Relaxed structures from a DFT study of HCHO adsorbed on Al-terminated Al3Ti(110)

They can include metastable forms and reference structures, such as a clean host or a free molecule. Learned potentials proposed many of the starting structures, and made any amorphous part.

A slab (Al66CH2OTi18), relaxed in rev-vdW-DF2 with the first 48 atoms held:
88
Lattice="10.842 0 0 -2.7105 12.9145 0 0 0 25" pbc="T T F"
Al 1.355 2.152 6
Al 4.066 2.152 6
Al 6.776 2.152 6
Al 9.487 2.152 6
Al -1.355 6.457 6
Al 1.355 6.457 6
Al 4.066 6.457 6
Al 6.776 6.457 6
Al -1.355 10.762 6
Al 1.355 10.762 6
Al 4.066 10.762 6
Al 6.776 10.762 6
Al 0 0 7.355
Ti 2.711 0 7.355
Al 5.421 0 7.355
Ti 8.132 0 7.355
Ti 0 4.305 7.355
Al 2.71 4.305 7.355
Ti 5.421 4.305 7.355
Al 8.132 4.305 7.355
Al 0 8.61 7.355
Ti 2.711 8.61 7.355
Al 5.421 8.61 7.355
Ti 8.131 8.61 7.355
Al 1.355 2.152 8.71
Al 4.066 2.152 8.71
Al 6.776 2.152 8.71
Al 9.487 2.152 8.71
Al -1.355 6.457 8.71
Al 1.355 6.457 8.71
Al 4.066 6.457 8.71
Al 6.776 6.457 8.71
Al -1.355 10.762 8.71
Al 1.355 10.762 8.71
Al 4.066 10.762 8.71
Al 6.776 10.762 8.71
Ti 0 0 10.066
Al 2.711 0 10.066
Ti 5.421 0 10.066
Al 8.132 0 10.066
Al 0 4.305 10.066
Ti 2.71 4.305 10.066
Al 5.421 4.305 10.066
Ti 8.132 4.305 10.066
Ti 0 8.61 10.066
Al 2.711 8.61 10.066
Ti 5.421 8.61 10.066
Al 8.131 8.61 10.066
Al 6.783 2.149 11.405
Al 1.369 2.166 11.408
Al 4.07 2.157 11.411
Al 9.492 2.155 11.405
Al 6.771 6.438 11.405
Al 1.36 6.456 11.386
Al 9.482 6.458 11.396
Al -1.364 10.77 11.404
Al 1.348 10.777 11.402
Al 4.063 10.766 11.406
Al 6.77 10.76 11.404
Al 4.071 6.441 11.515
Ti 2.709 0.011 12.78
Ti 0.026 4.3 12.759
Ti 2.666 8.638 12.759
Ti 8.117 8.611 12.782
Ti 5.425 12.901 12.782
Ti 5.471 4.331 12.91
Al 8.193 4.266 12.87
Al -0.034 8.642 12.936
Al 5.4 8.575 12.942
Al 2.729 4.363 12.977
Al -2.708 12.904 12.97
Al 2.708 12.909 12.954
Al -1.318 6.433 14.042
Al 1.253 6.484 14.022
Al 6.948 6.523 14.048
Al 1.368 2.149 14.059
Al 6.811 2.107 14.056
Al 9.504 2.135 14.065
Al 4.07 2.152 14.064
Al 4.047 10.747 14.061
Al -1.369 10.764 14.063
Al 1.335 10.773 14.055
Al 6.763 10.758 14.057
Al 3.788 6.769 14.318
O 5.859 5.287 14.792
C 4.81 5.77 15.706
H 4.284 4.886 16.104
H 5.287 6.302 16.547

A slab (Al66CH2OTi18), relaxed in rev-vdW-DF2 with the first 48 atoms held:
88
Lattice="10.842 0 0 -2.7105 12.9145 0 0 0 25" pbc="T T F"
Al 1.355 2.152 6
Al 4.066 2.152 6
Al 6.776 2.152 6
Al 9.487 2.152 6
Al -1.355 6.457 6
Al 1.355 6.457 6
Al 4.066 6.457 6
Al 6.776 6.457 6
Al -1.355 10.762 6
Al 1.355 10.762 6
Al 4.066 10.762 6
Al 6.776 10.762 6
Al 0 0 7.355
Ti 2.711 0 7.355
Al 5.421 0 7.355
Ti 8.132 0 7.355
Ti 0 4.305 7.355
Al 2.71 4.305 7.355
Ti 5.421 4.305 7.355
Al 8.132 4.305 7.355
Al 0 8.61 7.355
Ti 2.711 8.61 7.355
Al 5.421 8.61 7.355
Ti 8.131 8.61 7.355
Al 1.355 2.152 8.71
Al 4.066 2.152 8.71
Al 6.776 2.152 8.71
Al 9.487 2.152 8.71
Al -1.355 6.457 8.71
Al 1.355 6.457 8.71
Al 4.066 6.457 8.71
Al 6.776 6.457 8.71
Al -1.355 10.762 8.71
Al 1.355 10.762 8.71
Al 4.066 10.762 8.71
Al 6.776 10.762 8.71
Ti 0 0 10.066
Al 2.711 0 10.066
Ti 5.421 0 10.066
Al 8.132 0 10.066
Al 0 4.305 10.066
Ti 2.71 4.305 10.066
Al 5.421 4.305 10.066
Ti 8.132 4.305 10.066
Ti 0 8.61 10.066
Al 2.711 8.61 10.066
Ti 5.421 8.61 10.066
Al 8.131 8.61 10.066
Al 1.363 2.163 11.384
Al 4.063 2.153 11.411
Al 6.779 2.152 11.412
Al 9.479 2.161 11.386
Al -1.347 6.452 11.402
Al 1.349 6.451 11.403
Al 4.056 6.452 11.423
Al 6.786 6.452 11.424
Al -1.355 10.76 11.406
Al 1.357 10.76 11.403
Al 4.064 10.764 11.403
Al 6.776 10.764 11.404
Ti 5.422 4.287 12.764
Ti 2.715 8.622 12.772
Ti 8.129 8.618 12.775
Ti 0.006 12.89 12.789
Ti 5.415 12.901 12.779
Ti 0.001 4.33 12.944
Al 2.733 4.302 12.929
Al 8.111 4.3 12.927
Al 0 8.612 12.906
Al 5.422 -0.001 12.978
Al 5.422 8.613 12.963
Al 8.13 12.88 12.971
Al 1.383 2.109 13.997
Al 9.458 2.105 13.997
Al 1.54 6.545 14.035
Al 9.305 6.541 14.036
Al 4.071 2.156 14.064
Al 6.77 2.155 14.065
Al 4.121 6.428 14.082
Al 6.723 6.425 14.082
Al -1.358 10.751 14.066
Al 1.361 10.756 14.06
Al 4.066 10.758 14.056
Al 6.775 10.752 14.061
O 0.003 5.744 14.802
C 0.008 4.35 15.251
H 0.911 4.191 15.856
H 9.949 4.184 15.857

A slab (Al66CH2OTi18), relaxed in rev-vdW-DF2 with the first 48 atoms held:
88
Lattice="10.842 0 0 -2.7105 12.9145 0 0 0 25" pbc="T T F"
Al 1.355 2.152 6
Al 4.066 2.152 6
Al 6.776 2.152 6
Al 9.487 2.152 6
Al -1.355 6.457 6
Al 1.355 6.457 6
Al 4.066 6.457 6
Al 6.776 6.457 6
Al -1.355 10.762 6
Al 1.355 10.762 6
Al 4.066 10.762 6
Al 6.776 10.762 6
Al 0 0 7.355
Ti 2.711 0 7.355
Al 5.421 0 7.355
Ti 8.132 0 7.355
Ti 0 4.305 7.355
Al 2.71 4.305 7.355
Ti 5.421 4.305 7.355
Al 8.132 4.305 7.355
Al 0 8.61 7.355
Ti 2.711 8.61 7.355
Al 5.421 8.61 7.355
Ti 8.131 8.61 7.355
Al 1.355 2.152 8.71
Al 4.066 2.152 8.71
Al 6.776 2.152 8.71
Al 9.487 2.152 8.71
Al -1.355 6.457 8.71
Al 1.355 6.457 8.71
Al 4.066 6.457 8.71
Al 6.776 6.457 8.71
Al -1.355 10.762 8.71
Al 1.355 10.762 8.71
Al 4.066 10.762 8.71
Al 6.776 10.762 8.71
Ti 0 0 10.066
Al 2.711 0 10.066
Ti 5.421 0 10.066
Al 8.132 0 10.066
Al 0 4.305 10.066
Ti 2.71 4.305 10.066
Al 5.421 4.305 10.066
Ti 8.132 4.305 10.066
Ti 0 8.61 10.066
Al 2.711 8.61 10.066
Ti 5.421 8.61 10.066
Al 8.131 8.61 10.066
Al 6.765 2.151 11.418
Al 9.496 2.151 11.419
Al 1.35 6.462 11.401
Al 4.07 6.464 11.401
Al 6.775 6.462 11.404
Al 9.484 6.462 11.403
Al -1.358 10.764 11.4
Al 1.357 10.763 11.398
Al 4.059 10.77 11.415
Al 6.78 10.772 11.415
Al 1.37 2.138 11.452
Al 4.05 2.137 11.454
Ti 8.128 0.003 12.781
Ti -0.017 4.336 12.764
Ti 5.431 4.335 12.761
Al 2.708 4.37 12.832
Ti 2.711 8.583 12.785
Ti 8.122 8.601 12.772
Al -0.007 8.588 12.936
Ti -0.003 12.887 12.889
Al 5.42 0.012 12.969
Al 10.836 0.01 12.967
Al 8.127 4.32 12.957
Al 5.419 8.609 12.971
Al -1.386 10.703 14.032
Al 1.377 10.703 14.031
Al 6.794 2.165 14.076
Al 9.46 2.165 14.075
Al 1.262 2.326 14.108
Al 4.151 2.328 14.111
Al 1.342 6.45 14.07
Al 4.074 6.453 14.066
Al 6.773 6.461 14.057
Al 9.474 6.46 14.059
Al 4.062 10.755 14.07
Al 6.769 10.756 14.069
C 2.707 0.521 15.154
O 2.705 2.065 15.25
H 1.828 0.204 15.741
H 3.586 0.206 15.741

A slab (Al66CH2OTi18), relaxed in rev-vdW-DF2 with the first 48 atoms held:
88
Lattice="10.842 0 0 -2.7105 12.9145 0 0 0 25" pbc="T T F"
Al 1.355 2.152 6
Al 4.066 2.152 6
Al 6.776 2.152 6
Al 9.487 2.152 6
Al -1.355 6.457 6
Al 1.355 6.457 6
Al 4.066 6.457 6
Al 6.776 6.457 6
Al -1.355 10.762 6
Al 1.355 10.762 6
Al 4.066 10.762 6
Al 6.776 10.762 6
Al 0 0 7.355
Ti 2.711 0 7.355
Al 5.421 0 7.355
Ti 8.132 0 7.355
Ti 0 4.305 7.355
Al 2.71 4.305 7.355
Ti 5.421 4.305 7.355
Al 8.132 4.305 7.355
Al 0 8.61 7.355
Ti 2.711 8.61 7.355
Al 5.421 8.61 7.355
Ti 8.131 8.61 7.355
Al 1.355 2.152 8.71
Al 4.066 2.152 8.71
Al 6.776 2.152 8.71
Al 9.487 2.152 8.71
Al -1.355 6.457 8.71
Al 1.355 6.457 8.71
Al 4.066 6.457 8.71
Al 6.776 6.457 8.71
Al -1.355 10.762 8.71
Al 1.355 10.762 8.71
Al 4.066 10.762 8.71
Al 6.776 10.762 8.71
Ti 0 0 10.066
Al 2.711 0 10.066
Ti 5.421 0 10.066
Al 8.132 0 10.066
Al 0 4.305 10.066
Ti 2.71 4.305 10.066
Al 5.421 4.305 10.066
Ti 8.132 4.305 10.066
Ti 0 8.61 10.066
Al 2.711 8.61 10.066
Ti 5.421 8.61 10.066
Al 8.131 8.61 10.066
Al 6.777 2.153 11.383
Al 9.491 2.155 11.388
Al -1.355 6.467 11.406
Al 1.352 6.459 11.402
Al 4.062 6.455 11.405
Al 6.773 6.464 11.408
Al -1.354 10.762 11.406
Al 1.354 10.76 11.402
Al 4.065 10.764 11.407
Al 6.775 10.766 11.409
Al 4.06 2.144 11.471
Al 1.363 2.151 11.461
Ti 0.001 12.883 12.737
Ti 8.129 0.004 12.768
Ti -0.026 4.318 12.755
Ti 5.434 4.316 12.759
Ti 2.708 8.6 12.791
Ti 8.128 8.622 12.787
Al 2.71 4.253 12.92
Al 8.123 4.333 12.943
Al 0.001 0.023 12.973
Al 5.416 0.026 12.96
Al -0.002 8.614 12.971
Al 5.418 8.611 12.973
Al 6.799 2.174 14.025
Al 9.429 2.178 14.027
Al 1.348 6.429 14.057
Al 4.067 6.439 14.058
Al 6.773 6.458 14.064
Al 9.482 6.458 14.06
Al -1.356 10.784 14.064
Al 1.356 10.777 14.056
Al 4.063 10.764 14.061
Al 6.768 10.768 14.063
Al 4.159 2.205 14.226
Al 1.22 2.245 14.258
O 1.819 2.181 15.893
C 3.226 1.978 16.035
H 3.437 0.971 16.438
H 3.635 2.72 16.747

A slab (Al66CH2OTi18), relaxed in rev-vdW-DF2 with the first 48 atoms held:
88
Lattice="10.842 0 0 -2.7105 12.9145 0 0 0 25" pbc="T T F"
Al 1.355 2.152 6
Al 4.066 2.152 6
Al 6.776 2.152 6
Al 9.487 2.152 6
Al -1.355 6.457 6
Al 1.355 6.457 6
Al 4.066 6.457 6
Al 6.776 6.457 6
Al -1.355 10.762 6
Al 1.355 10.762 6
Al 4.066 10.762 6
Al 6.776 10.762 6
Al 0 0 7.355
Ti 2.711 0 7.355
Al 5.421 0 7.355
Ti 8.132 0 7.355
Ti 0 4.305 7.355
Al 2.71 4.305 7.355
Ti 5.421 4.305 7.355
Al 8.132 4.305 7.355
Al 0 8.61 7.355
Ti 2.711 8.61 7.355
Al 5.421 8.61 7.355
Ti 8.131 8.61 7.355
Al 1.355 2.152 8.71
Al 4.066 2.152 8.71
Al 6.776 2.152 8.71
Al 9.487 2.152 8.71
Al -1.355 6.457 8.71
Al 1.355 6.457 8.71
Al 4.066 6.457 8.71
Al 6.776 6.457 8.71
Al -1.355 10.762 8.71
Al 1.355 10.762 8.71
Al 4.066 10.762 8.71
Al 6.776 10.762 8.71
Ti 0 0 10.066
Al 2.711 0 10.066
Ti 5.421 0 10.066
Al 8.132 0 10.066
Al 0 4.305 10.066
Ti 2.71 4.305 10.066
Al 5.421 4.305 10.066
Ti 8.132 4.305 10.066
Ti 0 8.61 10.066
Al 2.711 8.61 10.066
Ti 5.421 8.61 10.066
Al 8.131 8.61 10.066
Al 1.365 2.155 11.395
Al 6.766 2.168 11.404
Al 9.487 2.157 11.394
Al 1.365 6.449 11.409
Al -1.353 6.456 11.41
Al 4.066 6.452 11.4
Al 6.775 6.454 11.403
Al -1.361 10.753 11.404
Al 1.351 10.761 11.401
Al 4.06 10.764 11.404
Al 6.768 10.757 11.406
Al 4.075 2.162 11.489
Ti 8.117 0.007 12.776
Ti 0.012 4.311 12.768
Ti 2.706 8.624 12.785
Ti 8.131 8.612 12.78
Ti -0.046 12.888 12.755
Al 5.399 0.03 12.904
Ti 5.459 4.277 12.899
Al 8.175 4.342 12.911
Al 8.098 12.892 12.94
Al 2.723 4.263 12.984
Al -0.002 8.619 12.971
Al 5.418 8.634 12.95
Al 1.257 2.125 14.034
Al 6.896 2.109 14.045
Al 9.508 2.16 14.04
Al 4.055 6.503 14.042
Al 6.805 6.513 14.042
Al -1.336 6.47 14.069
Al 1.36 6.464 14.061
Al -1.373 10.766 14.056
Al 1.332 10.79 14.057
Al 4.053 10.774 14.06
Al 6.763 10.77 14.064
Al 3.825 1.91 14.241
H 5.321 4.276 14.994
C 5.705 3.239 15.284
O 4.654 2.406 15.716
H 6.388 3.484 16.121
